Relaxed surfaces of PdAsSe (P213)

Miller indices refer to the conventional cell with roughly a = 6.1 Å. A slab's termination, or an adsorbate's site, needn't be the most stable one. Unless it was free, the lattice is the bulk crystal's, which may come from another functional.

A (100) slab with C added as an adsorbate (8 As, 1 C, 8 Pd and 8 Se atoms), relaxed in RPBE with the first 16 atoms held:
25
Lattice="6.2359 0 0 0 6.2359 0 0 0 25.0738" pbc="T T F"
Se 2.394 2.298 5.87
As 0.807 5.3 5.926
Pd 0.041 3.067 6.689
Pd 3.035 6.1 6.734
Se 5.563 0.606 7.158
As 3.824 3.747 7.221
As 2.39 0.829 9.021
Se 0.746 3.953 9.057
Pd 3.163 3.182 9.692
Pd 0.061 0.162 9.802
As 5.535 2.518 10.429
Se 3.827 5.653 10.444
Se 2.409 2.535 12.129
As 0.701 5.636 12.144
Pd 6.175 3.28 12.772
Pd 3.073 0.064 12.881
Se 5.499 0.838 13.484
As 3.869 3.978 13.534
As 2.242 0.668 15.286
Se 0.704 3.963 15.532
Pd 3.081 2.933 15.738
Pd 6.145 0.191 15.982
C 4.561 1.781 16.583
Se 3.868 0.081 17.198
As 0.004 2.358 17.321

A (100) slab with C added as an adsorbate (8 As, 1 C, 8 Pd and 8 Se atoms), relaxed in RPBE with the first 16 atoms held:
25
Lattice="6.2359 0 0 0 6.2359 0 0 0 25.0738" pbc="T T F"
Se 2.394 2.298 5.87
As 0.807 5.3 5.926
Pd 0.041 3.067 6.689
Pd 3.035 6.1 6.734
Se 5.563 0.606 7.158
As 3.824 3.747 7.221
As 2.39 0.829 9.021
Se 0.746 3.953 9.057
Pd 3.163 3.182 9.692
Pd 0.061 0.162 9.802
As 5.535 2.518 10.429
Se 3.827 5.653 10.444
Se 2.409 2.535 12.129
As 0.701 5.636 12.144
Pd 6.175 3.28 12.772
Pd 3.073 0.064 12.881
As 3.838 3.992 13.525
Se 5.519 0.814 13.551
Se 0.62 3.701 15.275
As 2.427 0.716 15.423
Pd 2.972 3.137 15.723
Pd 0.2 6.071 15.91
C 5.435 1.143 16.931
As 5.122 2.981 16.908
Se 4.06 6.158 17.294

A (100) slab (8 As, 8 Pd and 8 Se atoms), relaxed in RPBE with the first 16 atoms held:
24
Lattice="6.2359 0 0 0 6.2359 0 0 0 25.0738" pbc="T T F"
Se 2.394 2.298 5.87
As 0.807 5.3 5.926
Pd 0.041 3.067 6.689
Pd 3.035 6.1 6.734
Se 5.563 0.606 7.158
As 3.824 3.747 7.221
As 2.39 0.829 9.021
Se 0.746 3.953 9.057
Pd 3.163 3.182 9.692
Pd 0.061 0.162 9.802
As 5.535 2.518 10.429
Se 3.827 5.653 10.444
Se 2.409 2.535 12.129
As 0.701 5.636 12.144
Pd 6.175 3.28 12.772
Pd 3.073 0.064 12.881
Se 5.489 0.838 13.516
As 3.846 3.949 13.553
As 2.407 0.629 15.354
Se 0.668 3.724 15.421
Pd 3.194 2.982 15.84
Pd 6.185 6.184 15.888
As 5.422 2.182 16.65
Se 3.838 5.415 16.703

A (100) slab with CH3 added as an adsorbate (8 As, 1 C, 3 H, 8 Pd and 8 Se atoms), relaxed in RPBE with the first 16 atoms held:
28
Lattice="6.2359 0 0 0 6.2359 0 0 0 25.0738" pbc="T T F"
Se 2.394 2.298 5.87
As 0.807 5.3 5.926
Pd 0.041 3.067 6.689
Pd 3.035 6.1 6.734
Se 5.563 0.606 7.158
As 3.824 3.747 7.221
As 2.39 0.829 9.021
Se 0.746 3.953 9.057
Pd 3.163 3.182 9.692
Pd 0.061 0.162 9.802
As 5.535 2.518 10.429
Se 3.827 5.653 10.444
Se 2.409 2.535 12.129
As 0.701 5.636 12.144
Pd 6.175 3.28 12.772
Pd 3.073 0.064 12.881
Se 5.499 0.835 13.48
As 3.848 3.961 13.542
As 2.442 0.629 15.408
Se 0.78 3.762 15.456
Pd 3.213 3.01 15.917
Pd 0.061 6.13 16.004
As 5.479 2.164 16.592
Se 3.899 5.408 16.762
C 5.838 2.572 18.517
H 0.649 2.335 18.741
H 5.627 3.625 18.731
H 5.174 1.925 19.104
